Relaxed structures from a DFT study of these cases:
- tricarbonyl(trimethylenemethane)ruthenium adsorbed on a full inhibitor layer of methanethiol (bound by MeSH → CH3S* + ½ H2; 6.3 per nm²) on bare Ru(0001)
- the reaction Ru(tmm)(CO)3 → Ru(tmm)(CO)2* + CO* (Ru(tmm)(CO)3 = tricarbonyl(trimethylenemethane)ruthenium) at a full inhibitor layer of methanethiol (bound by MeSH → CH3S* + ½ H2; 6.3 per nm²) on bare Ru(0001)
- the reaction [CH3S]* + Ru(tmm)(CO)3 → [CH3S]Ru(tmm)(CO)2* + CO (Ru(tmm)(CO)3 = tricarbonyl(trimethylenemethane)ruthenium) at a full inhibitor layer of methanethiol (bound by MeSH → CH3S* + ½ H2; 6.3 per nm²) on bare Ru(0001)
- the reaction Ru(tmm)(CO)3 → C7H5O3Ru* + H* (by C-H scission; Ru(tmm)(CO)3 = tricarbonyl(trimethylenemethane)ruthenium) at a full inhibitor layer of methanethiol (bound by MeSH → CH3S* + ½ H2; 6.3 per nm²) on bare Ru(0001)
- tricarbonyl(trimethylenemethane)ruthenium adsorbed on a full inhibitor layer of methanethiol (bound by MeSH → CH3S* + ½ H2; 6.3 per nm²), less one molecule per cell, on bare Ru(0001)
- the reaction [CH3S]* + Ru(tmm)(CO)3 → [CH3S]Ru(tmm)(CO)2* + CO (Ru(tmm)(CO)3 = tricarbonyl(trimethylenemethane)ruthenium) at a full inhibitor layer of methanethiol (bound by MeSH → CH3S* + ½ H2; 6.3 per nm²), less one molecule per cell, on bare Ru(0001)
- the reaction Ru(tmm)(CO)3 → C7H5O3Ru* + H* (by C-H scission; Ru(tmm)(CO)3 = tricarbonyl(trimethylenemethane)ruthenium) at a full inhibitor layer of methanethiol (bound by MeSH → CH3S* + ½ H2; 6.3 per nm²), less one molecule per cell, on bare Ru(0001)
- the reaction Ru(tmm)(CO)3 → Ru(tmm)(CO)2* + CO* (Ru(tmm)(CO)3 = tricarbonyl(trimethylenemethane)ruthenium) at a full inhibitor layer of methanethiol (bound by MeSH → CH3S* + ½ H2; 6.3 per nm²), less one molecule per cell, on bare Ru(0001)

They can include metastable forms and reference structures, such as a clean host or a free molecule. Learned potentials proposed many of the starting structures, and made any amorphous part.

A slab (C17H36O3Ru101S10), relaxed in r2SCAN+rVV10 with the first 50 atoms held:
167
Lattice="13.485 0 0 -6.7425 11.6784 0 0 0 27.5" pbc="T T F"
Ru 0 1.557 6
Ru 2.697 1.557 6
Ru 5.394 1.557 6
Ru 8.091 1.557 6
Ru 10.788 1.557 6
Ru -1.349 3.893 6
Ru 1.348 3.893 6
Ru 4.045 3.893 6
Ru 6.742 3.893 6
Ru 9.439 3.893 6
Ru -2.697 6.229 6
Ru 0 6.229 6
Ru 2.697 6.229 6
Ru 5.394 6.229 6
Ru 8.091 6.229 6
Ru -4.046 8.564 6
Ru -1.349 8.564 6
Ru 1.348 8.564 6
Ru 4.045 8.564 6
Ru 6.742 8.564 6
Ru -5.394 10.9 6
Ru -2.697 10.9 6
Ru 0 10.9 6
Ru 2.697 10.9 6
Ru 5.394 10.9 6
Ru 1.348 0.779 8.126
Ru 4.045 0.779 8.126
Ru 6.742 0.779 8.126
Ru 9.439 0.779 8.126
Ru 12.136 0.779 8.126
Ru 0 3.114 8.126
Ru 2.697 3.114 8.126
Ru 5.394 3.114 8.126
Ru 8.091 3.114 8.126
Ru 10.788 3.114 8.126
Ru -1.349 5.45 8.126
Ru 1.348 5.45 8.126
Ru 4.045 5.45 8.126
Ru 6.742 5.45 8.126
Ru 9.439 5.45 8.126
Ru -2.697 7.786 8.126
Ru 0 7.786 8.126
Ru 2.697 7.786 8.126
Ru 5.394 7.786 8.126
Ru 8.091 7.786 8.126
Ru -4.046 10.121 8.126
Ru -1.349 10.121 8.126
Ru 1.348 10.121 8.126
Ru 4.045 10.121 8.126
Ru 6.742 10.121 8.126
Ru 5.41 1.545 10.239
Ru 10.799 1.549 10.236
Ru 2.704 1.557 10.225
Ru 8.077 1.564 10.236
Ru -1.333 3.883 10.235
Ru 1.344 3.898 10.242
Ru 6.751 3.888 10.234
Ru 9.444 3.888 10.229
Ru 0.008 6.219 10.229
Ru 2.704 6.225 10.218
Ru -4.037 8.559 10.209
Ru 6.758 8.557 10.242
Ru -5.398 10.913 10.239
Ru -2.686 10.885 10.224
Ru 2.705 10.896 10.21
Ru 0.007 1.557 10.261
Ru 4.047 3.909 10.274
Ru -2.697 6.24 10.276
Ru 5.382 6.212 10.257
Ru 8.104 6.239 10.251
Ru -1.364 8.551 10.268
Ru 1.364 8.574 10.258
Ru 4.049 8.567 10.277
Ru 0.009 10.896 10.26
Ru 5.376 10.89 10.27
Ru 1.37 0.763 12.31
Ru 4.043 0.778 12.277
Ru 9.436 0.788 12.26
Ru 12.169 0.833 12.335
Ru 2.679 3.106 12.303
Ru 5.432 3.093 12.304
Ru 8.101 3.087 12.304
Ru 10.781 3.121 12.291
Ru 1.352 5.432 12.285
Ru 9.418 5.441 12.311
Ru -1.306 5.453 12.293
Ru 6.751 5.47 12.297
Ru 0.023 7.806 12.297
Ru 2.679 7.786 12.316
Ru 5.446 7.801 12.3
Ru 8.094 7.768 12.31
Ru -4.041 10.122 12.256
Ru 1.36 10.102 12.309
Ru -1.312 10.171 12.323
Ru 6.768 10.152 12.298
Ru 6.725 0.743 12.361
Ru -0.021 3.082 12.355
Ru 4.112 10.1 12.549
Ru 4.086 5.414 12.563
Ru -2.639 7.768 12.558
S 2.787 1.593 14.024
S 9.409 3.855 14.025
S 2.509 6.281 14.03
S -4.157 8.728 14.015
S 2.634 11.068 14.004
S 5.596 4.547 14.073
S -1.217 6.813 14.121
S 5.542 9.175 14.116
S -0.993 2.05 14.339
S -1.006 11.321 14.351
H 0.598 0.332 15.122
H 0.665 9.657 15.116
C -0.01 1.107 15.585
H -3.011 6.302 15.635
C -0.131 10.244 15.57
H 3.838 8.527 15.686
C -3.953 9.321 15.736
H -3.102 10.003 15.733
H 10.635 0.31 15.815
C 3.333 1.614 15.773
H 4.41 1.78 15.771
C 9.466 3.475 15.82
C 2.096 6.011 15.795
O 7.873 6.397 15.825
C -1.946 6.478 15.776
C 4.871 8.86 15.795
C 2.908 11.525 15.755
C 5.212 4.729 15.852
H 1.921 4.943 15.933
H 8.877 0.573 15.999
H 10.31 2.799 15.974
H 1.174 6.568 15.968
H -0.891 9.569 15.968
H -4.87 9.861 15.979
H 0.616 1.804 16.142
H 8.522 3.007 16.096
H 4.271 4.225 16.058
H 5.134 5.791 16.076
H 3.106 0.647 16.22
H -1.455 5.587 16.168
H 5.485 8.079 16.243
H 12.753 0.657 16.27
H 2.802 2.409 16.297
H 6.023 4.275 16.422
H 9.613 4.399 16.377
H 2.89 6.371 16.449
H -1.769 7.335 16.427
H -3.804 8.492 16.427
H 4.936 9.768 16.392
H 2.827 10.651 16.398
H 0.253 10.868 16.379
C 7.702 6.658 16.924
H -3.212 6.414 18.538
O 7.281 10.089 18.491
C 7.353 8.951 18.59
H 8.763 4.489 18.823
Ru 7.499 7.054 18.786
C 5.623 6.714 18.89
O 4.501 6.493 18.962
C -3.798 6.952 19.274
C 8.207 5.067 19.551
H -3.382 7.889 19.622
H 7.46 4.527 20.119
C 8.83 6.209 20.145
C 7.977 7.001 20.977
H 8.353 7.939 21.365
H 7.226 6.502 21.578

A slab (C17H36O3Ru101S10), relaxed in r2SCAN+rVV10 with the first 50 atoms held:
167
Lattice="13.485 0 0 -6.7425 11.6784 0 0 0 27.5" pbc="T T F"
Ru 0 1.557 6
Ru 2.697 1.557 6
Ru 5.394 1.557 6
Ru 8.091 1.557 6
Ru 10.788 1.557 6
Ru -1.349 3.893 6
Ru 1.348 3.893 6
Ru 4.045 3.893 6
Ru 6.742 3.893 6
Ru 9.439 3.893 6
Ru -2.697 6.229 6
Ru 0 6.229 6
Ru 2.697 6.229 6
Ru 5.394 6.229 6
Ru 8.091 6.229 6
Ru -4.046 8.564 6
Ru -1.349 8.564 6
Ru 1.348 8.564 6
Ru 4.045 8.564 6
Ru 6.742 8.564 6
Ru -5.394 10.9 6
Ru -2.697 10.9 6
Ru 0 10.9 6
Ru 2.697 10.9 6
Ru 5.394 10.9 6
Ru 1.348 0.779 8.126
Ru 4.045 0.779 8.126
Ru 6.742 0.779 8.126
Ru 9.439 0.779 8.126
Ru 12.136 0.779 8.126
Ru 0 3.114 8.126
Ru 2.697 3.114 8.126
Ru 5.394 3.114 8.126
Ru 8.091 3.114 8.126
Ru 10.788 3.114 8.126
Ru -1.349 5.45 8.126
Ru 1.348 5.45 8.126
Ru 4.045 5.45 8.126
Ru 6.742 5.45 8.126
Ru 9.439 5.45 8.126
Ru -2.697 7.786 8.126
Ru 0 7.786 8.126
Ru 2.697 7.786 8.126
Ru 5.394 7.786 8.126
Ru 8.091 7.786 8.126
Ru -4.046 10.121 8.126
Ru -1.349 10.121 8.126
Ru 1.348 10.121 8.126
Ru 4.045 10.121 8.126
Ru 6.742 10.121 8.126
Ru 10.797 1.548 10.236
Ru 2.702 1.558 10.228
Ru 5.407 1.554 10.25
Ru 8.079 1.564 10.239
Ru -1.336 3.883 10.233
Ru 1.348 3.894 10.246
Ru 6.748 3.891 10.235
Ru 9.443 3.888 10.224
Ru 0.008 6.22 10.231
Ru 2.705 6.222 10.224
Ru 5.385 6.206 10.25
Ru 8.107 6.235 10.247
Ru -4.038 8.559 10.21
Ru 6.758 8.556 10.239
Ru -5.397 10.916 10.236
Ru -2.685 10.887 10.228
Ru 2.703 10.897 10.211
Ru 0.007 1.556 10.26
Ru 4.044 3.913 10.276
Ru -2.697 6.24 10.274
Ru -1.364 8.55 10.269
Ru 1.362 8.574 10.258
Ru 4.046 8.561 10.277
Ru 0.008 10.898 10.258
Ru 5.377 10.89 10.265
Ru 1.374 0.765 12.314
Ru 4.047 0.775 12.28
Ru 9.435 0.787 12.262
Ru 12.166 0.833 12.333
Ru 2.69 3.112 12.31
Ru 5.436 3.104 12.276
Ru 8.071 3.091 12.307
Ru 10.773 3.119 12.29
Ru -1.307 5.45 12.292
Ru 1.346 5.419 12.289
Ru 6.733 5.445 12.297
Ru 9.415 5.438 12.313
Ru 0.023 7.801 12.3
Ru 2.677 7.782 12.325
Ru 5.443 7.805 12.29
Ru 8.094 7.762 12.308
Ru -4.046 10.114 12.258
Ru 1.36 10.098 12.308
Ru -1.312 10.171 12.323
Ru 6.77 10.151 12.295
Ru 6.724 0.749 12.361
Ru -0.027 3.079 12.351
Ru 4.103 10.105 12.539
Ru 4.117 5.407 12.579
Ru -2.644 7.768 12.559
S 2.78 1.578 14.03
S 9.403 3.867 14.012
S 2.522 6.236 14.018
S -4.152 8.725 14.03
S 2.639 11.066 14.008
S -1.207 6.826 14.104
S 5.545 9.198 14.087
S -1.017 2.072 14.324
S -0.983 11.323 14.35
S 5.666 5.378 14.351
H 5.696 2.878 14.55
H 0.556 0.356 15.129
H 0.631 9.603 15.11
C 5.752 3.758 15.211
C -0.039 1.147 15.582
H -3.066 10.139 15.618
C -0.109 10.252 15.574
H 6.714 3.709 15.728
H -2.893 6.32 15.746
H 3.927 8.538 15.73
C -3.858 9.393 15.712
H 10.66 0.355 15.777
C 3.208 1.479 15.814
C 9.593 3.592 15.812
C 2.554 5.873 15.809
C -1.825 6.529 15.806
C 4.975 8.834 15.784
C 2.966 11.505 15.754
H 4.285 1.331 15.883
H 4.931 3.718 15.93
H 2.319 4.815 15.924
H 10.655 3.439 16.008
H -0.888 9.643 16.037
H -4.792 9.862 16.023
H 8.9 0.492 16.053
H 0.595 1.85 16.121
H 9.027 2.701 16.077
H 5.586 8.008 16.146
H 2.684 0.629 16.248
H -1.288 5.664 16.195
H 3.546 6.101 16.2
H 12.725 0.717 16.281
H 2.895 2.402 16.301
H 9.206 4.46 16.342
H 1.795 6.492 16.289
H 0.346 10.882 16.339
H -1.626 7.408 16.419
H -3.578 8.6 16.404
H 5.109 9.715 16.411
H 2.973 10.615 16.381
H 8.181 7.191 16.511
H 6.846 5.962 16.715
C 7.644 6.529 17.18
C 8.303 5.988 18.328
O 7.355 10.37 18.293
H -3.668 7.545 18.376
C 7.244 9.279 18.624
O 4.042 7.256 18.747
H 6.663 4.643 18.776
C 5.172 7.344 18.906
C 9.227 6.865 18.978
Ru 7.066 7.448 19.144
C 7.459 5.239 19.206
H 9.671 6.554 19.916
H 7.861 4.892 20.149
C 7.05 7.745 21.035
O 7.066 7.896 22.169

A slab (C10H30Ru100S10), relaxed in r2SCAN+rVV10 with the first 50 atoms held:
150
Lattice="13.485 0 0 -6.7425 11.6784 0 0 0 25" pbc="T T F"
Ru 0 1.557 6
Ru 2.697 1.557 6
Ru 5.394 1.557 6
Ru 8.091 1.557 6
Ru 10.788 1.557 6
Ru -1.349 3.893 6
Ru 1.348 3.893 6
Ru 4.045 3.893 6
Ru 6.742 3.893 6
Ru 9.439 3.893 6
Ru -2.697 6.229 6
Ru 0 6.229 6
Ru 2.697 6.229 6
Ru 5.394 6.229 6
Ru 8.091 6.229 6
Ru -4.046 8.564 6
Ru -1.349 8.564 6
Ru 1.348 8.564 6
Ru 4.045 8.564 6
Ru 6.742 8.564 6
Ru -5.394 10.9 6
Ru -2.697 10.9 6
Ru 0 10.9 6
Ru 2.697 10.9 6
Ru 5.394 10.9 6
Ru 1.348 0.779 8.126
Ru 4.045 0.779 8.126
Ru 6.742 0.779 8.126
Ru 9.439 0.779 8.126
Ru 12.136 0.779 8.126
Ru 0 3.114 8.126
Ru 2.697 3.114 8.126
Ru 5.394 3.114 8.126
Ru 8.091 3.114 8.126
Ru 10.788 3.114 8.126
Ru -1.349 5.45 8.126
Ru 1.348 5.45 8.126
Ru 4.045 5.45 8.126
Ru 6.742 5.45 8.126
Ru 9.439 5.45 8.126
Ru -2.697 7.786 8.126
Ru 0 7.786 8.126
Ru 2.697 7.786 8.126
Ru 5.394 7.786 8.126
Ru 8.091 7.786 8.126
Ru -4.046 10.121 8.126
Ru -1.349 10.121 8.126
Ru 1.348 10.121 8.126
Ru 4.045 10.121 8.126
Ru 6.742 10.121 8.126
Ru 10.797 1.548 10.238
Ru 2.702 1.557 10.229
Ru 8.08 1.563 10.238
Ru -1.336 3.882 10.235
Ru 1.348 3.894 10.247
Ru 6.748 3.89 10.233
Ru 9.445 3.886 10.223
Ru 0.008 6.22 10.23
Ru 2.705 6.222 10.224
Ru 5.386 6.205 10.25
Ru 8.104 6.232 10.239
Ru -4.038 8.56 10.207
Ru 6.753 8.553 10.234
Ru -5.394 10.915 10.241
Ru -2.685 10.887 10.23
Ru 2.704 10.896 10.212
Ru 0.006 1.555 10.26
Ru 5.406 1.554 10.25
Ru 4.043 3.914 10.278
Ru -2.696 6.242 10.276
Ru -1.364 8.55 10.267
Ru 1.362 8.573 10.259
Ru 4.046 8.561 10.278
Ru 0.009 10.898 10.258
Ru 5.377 10.892 10.265
Ru 1.373 0.768 12.316
Ru 4.046 0.777 12.281
Ru 9.434 0.789 12.265
Ru 12.166 0.834 12.334
Ru 2.691 3.117 12.311
Ru 5.437 3.106 12.277
Ru 8.071 3.091 12.304
Ru 10.773 3.119 12.293
Ru -1.303 5.449 12.292
Ru 1.348 5.421 12.288
Ru 6.734 5.444 12.296
Ru 9.413 5.437 12.309
Ru 0.021 7.803 12.298
Ru 2.677 7.782 12.326
Ru 5.444 7.807 12.29
Ru 8.094 7.764 12.297
Ru -4.043 10.123 12.27
Ru 1.358 10.097 12.308
Ru 6.769 10.149 12.294
Ru -1.31 10.171 12.321
Ru 6.724 0.748 12.361
Ru -0.028 3.08 12.352
Ru 4.102 10.102 12.544
Ru 4.121 5.409 12.58
Ru -2.647 7.757 12.565
S 2.775 1.576 14.029
S 9.395 3.87 14.009
S 2.523 6.227 14.021
S -4.197 8.689 14.001
S 2.634 11.061 14.006
S -1.2 6.827 14.105
S 5.547 9.195 14.091
S -1.026 2.079 14.325
S -0.998 11.327 14.34
S 5.676 5.384 14.357
H 5.676 2.881 14.522
H 0.539 0.356 15.129
H 0.64 9.641 15.127
C 5.729 3.753 15.195
C -0.041 1.159 15.582
C -0.14 10.255 15.574
H 6.677 3.686 15.732
H -2.861 6.168 15.703
H 10.68 0.25 15.807
C 3.212 1.393 15.802
C 9.533 3.604 15.816
C 2.536 5.804 15.801
C -1.833 6.513 15.796
H 3.99 8.453 15.757
C 5.035 8.764 15.794
C -4.202 8.974 15.809
C 2.974 11.423 15.767
H 4.295 1.302 15.865
H 4.893 3.711 15.895
H 2.329 4.736 15.872
H 9.052 2.655 16.049
H -5.093 9.571 16.014
H -0.917 9.607 15.984
H 8.925 0.412 16.103
H 0.61 1.861 16.102
H 10.593 3.56 16.066
H 5.665 7.93 16.104
H -3.302 9.53 16.072
H 2.742 0.481 16.171
H -1.206 5.736 16.234
H 3.515 6.042 16.219
H 12.726 0.748 16.296
H 9.032 4.424 16.332
H 1.749 6.384 16.285
H -4.253 8.022 16.335
H 2.846 2.259 16.352
H -1.777 7.428 16.385
H 5.171 9.625 16.448
H 2.966 10.506 16.353
H 0.261 10.881 16.372

A slab (C10H30Ru100S10), relaxed in r2SCAN+rVV10 with the first 50 atoms held:
150
Lattice="13.485 0 0 -6.7425 11.6784 0 0 0 25" pbc="T T F"
Ru 0 1.557 6
Ru 2.697 1.557 6
Ru 5.394 1.557 6
Ru 8.091 1.557 6
Ru 10.788 1.557 6
Ru -1.349 3.893 6
Ru 1.348 3.893 6
Ru 4.045 3.893 6
Ru 6.742 3.893 6
Ru 9.439 3.893 6
Ru -2.697 6.229 6
Ru 0 6.229 6
Ru 2.697 6.229 6
Ru 5.394 6.229 6
Ru 8.091 6.229 6
Ru -4.046 8.564 6
Ru -1.349 8.564 6
Ru 1.348 8.564 6
Ru 4.045 8.564 6
Ru 6.742 8.564 6
Ru -5.394 10.9 6
Ru -2.697 10.9 6
Ru 0 10.9 6
Ru 2.697 10.9 6
Ru 5.394 10.9 6
Ru 1.348 0.779 8.126
Ru 4.045 0.779 8.126
Ru 6.742 0.779 8.126
Ru 9.439 0.779 8.126
Ru 12.136 0.779 8.126
Ru 0 3.114 8.126
Ru 2.697 3.114 8.126
Ru 5.394 3.114 8.126
Ru 8.091 3.114 8.126
Ru 10.788 3.114 8.126
Ru -1.349 5.45 8.126
Ru 1.348 5.45 8.126
Ru 4.045 5.45 8.126
Ru 6.742 5.45 8.126
Ru 9.439 5.45 8.126
Ru -2.697 7.786 8.126
Ru 0 7.786 8.126
Ru 2.697 7.786 8.126
Ru 5.394 7.786 8.126
Ru 8.091 7.786 8.126
Ru -4.046 10.121 8.126
Ru -1.349 10.121 8.126
Ru 1.348 10.121 8.126
Ru 4.045 10.121 8.126
Ru 6.742 10.121 8.126
Ru 5.409 1.547 10.246
Ru 10.798 1.547 10.239
Ru 2.704 1.559 10.226
Ru 8.076 1.561 10.236
Ru -1.334 3.883 10.234
Ru 1.344 3.9 10.239
Ru 6.75 3.887 10.231
Ru 9.443 3.888 10.227
Ru 0.008 6.219 10.232
Ru 2.704 6.224 10.22
Ru 8.107 6.239 10.246
Ru -4.038 8.56 10.21
Ru 6.758 8.556 10.238
Ru -5.392 10.915 10.236
Ru -2.685 10.883 10.225
Ru 2.705 10.894 10.214
Ru 0.007 1.557 10.264
Ru 4.045 3.91 10.274
Ru -2.696 6.239 10.278
Ru 5.382 6.212 10.255
Ru -1.365 8.549 10.268
Ru 1.36 8.574 10.258
Ru 4.048 8.568 10.274
Ru 0.008 10.895 10.261
Ru 5.377 10.892 10.264
Ru 1.368 0.765 12.308
Ru 4.041 0.777 12.276
Ru 9.433 0.79 12.263
Ru 12.17 0.834 12.337
Ru 2.679 3.102 12.3
Ru 5.434 3.088 12.308
Ru 8.099 3.088 12.298
Ru 10.779 3.121 12.29
Ru 1.348 5.426 12.29
Ru 9.414 5.439 12.312
Ru -1.305 5.454 12.294
Ru 6.745 5.459 12.288
Ru 0.021 7.805 12.296
Ru 2.676 7.787 12.316
Ru 5.447 7.795 12.3
Ru 8.091 7.764 12.314
Ru -4.043 10.121 12.264
Ru 1.359 10.099 12.308
Ru 6.766 10.147 12.294
Ru -1.313 10.168 12.324
Ru 6.723 0.74 12.363
Ru -0.021 3.083 12.352
Ru 4.088 5.419 12.568
Ru -2.64 7.76 12.563
Ru 4.099 10.106 12.555
S 2.82 1.62 14.038
S 9.4 3.844 14.024
S 2.515 6.289 14.018
S -4.171 8.712 14.012
S 2.628 11.072 14.008
S 5.618 4.601 14.077
S -1.234 6.794 14.139
S 5.591 9.226 14.063
S -0.988 2.062 14.335
S -1.011 11.31 14.357
H 0.697 9.681 15.121
H 0.545 0.311 15.16
C 0.028 1.167 15.592
H 4.545 2.11 15.62
H -3.071 6.187 15.565
C -0.137 10.221 15.566
C 3.502 1.815 15.729
H 10.647 0.311 15.809
C 9.404 3.43 15.812
C 5.561 5.101 15.837
C 2.272 6.084 15.821
C -2.018 6.392 15.752
C -4.044 9.187 15.776
C 2.957 11.451 15.768
H 5.494 6.187 15.864
C 5.342 9.103 15.872
H -0.881 9.499 15.909
H -3.12 9.753 15.897
H 0.746 1.859 16.03
H 8.609 2.706 15.98
H 10.382 3.004 16.046
H 2.232 5.016 16.036
H 1.315 6.554 16.05
H -4.903 9.828 15.976
H 8.886 0.413 16.103
H -1.519 5.503 16.137
H 4.376 8.632 16.057
H 3.437 0.857 16.244
H 2.924 2.577 16.252
H 4.703 4.639 16.323
H 6.488 4.762 16.299
H 6.15 8.481 16.257
H 5.385 10.096 16.316
H 12.814 0.843 16.368
H 9.227 4.336 16.391
H 3.079 6.564 16.374
H -1.892 7.232 16.436
H -4.065 8.303 16.413
H 2.98 10.534 16.355
H 0.192 10.829 16.411

A slab (C10H30Ru100S10), relaxed in r2SCAN+rVV10 with the first 50 atoms held:
150
Lattice="13.485 0 0 -6.7425 11.6784 0 0 0 25" pbc="T T F"
Ru 0 1.557 6
Ru 2.697 1.557 6
Ru 5.394 1.557 6
Ru 8.091 1.557 6
Ru 10.788 1.557 6
Ru -1.349 3.893 6
Ru 1.348 3.893 6
Ru 4.045 3.893 6
Ru 6.742 3.893 6
Ru 9.439 3.893 6
Ru -2.697 6.229 6
Ru 0 6.229 6
Ru 2.697 6.229 6
Ru 5.394 6.229 6
Ru 8.091 6.229 6
Ru -4.046 8.564 6
Ru -1.349 8.564 6
Ru 1.348 8.564 6
Ru 4.045 8.564 6
Ru 6.742 8.564 6
Ru -5.394 10.9 6
Ru -2.697 10.9 6
Ru 0 10.9 6
Ru 2.697 10.9 6
Ru 5.394 10.9 6
Ru 1.348 0.779 8.126
Ru 4.045 0.779 8.126
Ru 6.742 0.779 8.126
Ru 9.439 0.779 8.126
Ru 12.136 0.779 8.126
Ru 0 3.114 8.126
Ru 2.697 3.114 8.126
Ru 5.394 3.114 8.126
Ru 8.091 3.114 8.126
Ru 10.788 3.114 8.126
Ru -1.349 5.45 8.126
Ru 1.348 5.45 8.126
Ru 4.045 5.45 8.126
Ru 6.742 5.45 8.126
Ru 9.439 5.45 8.126
Ru -2.697 7.786 8.126
Ru 0 7.786 8.126
Ru 2.697 7.786 8.126
Ru 5.394 7.786 8.126
Ru 8.091 7.786 8.126
Ru -4.046 10.121 8.126
Ru -1.349 10.121 8.126
Ru 1.348 10.121 8.126
Ru 4.045 10.121 8.126
Ru 6.742 10.121 8.126
Ru 5.385 1.537 10.239
Ru -0.001 1.553 10.245
Ru 2.703 1.551 10.222
Ru 8.097 1.558 10.216
Ru 6.755 3.894 10.235
Ru 9.443 3.907 10.227
Ru 0.009 6.215 10.244
Ru 2.703 6.221 10.214
Ru -4.04 8.56 10.225
Ru -1.347 8.556 10.24
Ru 1.368 8.569 10.222
Ru 6.751 8.564 10.229
Ru -5.379 10.901 10.22
Ru 0.005 10.889 10.229
Ru 2.709 10.896 10.215
Ru 10.798 1.542 10.263
Ru -1.349 3.898 10.262
Ru 1.356 3.891 10.254
Ru 4.038 3.897 10.277
Ru -2.72 6.211 10.266
Ru 5.375 6.221 10.278
Ru 8.116 6.222 10.28
Ru 4.054 8.576 10.269
Ru -2.695 10.905 10.269
Ru 5.389 10.889 10.258
Ru 1.369 0.741 12.29
Ru 6.744 0.792 12.268
Ru 9.427 0.785 12.298
Ru 12.17 0.822 12.341
Ru -0.028 3.105 12.334
Ru 2.676 3.105 12.317
Ru 5.414 3.107 12.292
Ru 8.076 3.072 12.275
Ru 10.794 3.112 12.301
Ru -1.315 5.441 12.326
Ru 1.327 5.416 12.309
Ru 6.729 5.453 12.305
Ru -2.643 7.79 12.315
Ru -0.003 7.796 12.282
Ru 2.676 7.775 12.288
Ru 5.441 7.786 12.309
Ru 8.136 7.803 12.307
Ru -4.056 10.091 12.273
Ru -1.331 10.094 12.305
Ru 1.357 10.09 12.283
Ru 6.78 10.099 12.295
Ru 4.107 0.725 12.544
Ru 4.087 5.422 12.563
Ru 9.365 5.516 12.642
Ru 4.095 10.109 12.558
S 2.595 1.542 14.03
S 9.333 3.685 14.019
S 2.517 6.337 14.009
S 2.535 10.938 14.015
S 5.499 4.461 14.121
S -1.252 7.134 14.099
S 5.624 9.362 14.115
S -1.095 11.658 14.105
S -0.551 1.873 14.313
S 8.915 7.116 14.377
H 6.748 6.298 15.217
H 10.834 1.952 15.529
H -1.838 3.542 15.528
H 5.36 1.805 15.627
C 11.789 2.467 15.616
C 7.602 6.826 15.63
H -1.093 9.005 15.588
H 5.678 11.25 15.597
C 5.745 0.797 15.749
H 3.802 3.905 15.742
C -1.434 7.978 15.718
C 5.88 10.188 15.738
C 2.475 0.949 15.76
C 8.786 3.72 15.767
H 7.789 4.156 15.777
C 4.783 4.377 15.816
C 2.385 6.665 15.807
C 2.566 10.602 15.818
H -3.994 11.571 15.759
H 1.522 7.319 15.921
H 6.8 0.837 16.02
H 1.43 1.081 16.043
H 7.292 7.816 15.963
H -2.491 7.949 15.983
H 2.866 9.564 15.958
H 6.93 10.05 15.997
H 8.755 2.688 16.116
H 3.293 7.17 16.139
H 4.7 5.386 16.212
H 1.554 10.753 16.193
H 2.234 5.733 16.347
H 3.264 11.279 16.308
H 3.133 1.529 16.407
H 5.454 3.791 16.444
H 9.483 4.31 16.362
H 5.176 0.238 16.49
H 8.036 6.286 16.472
H -0.834 7.45 16.459
H 5.234 9.744 16.495
H -1.225 2.227 16.573
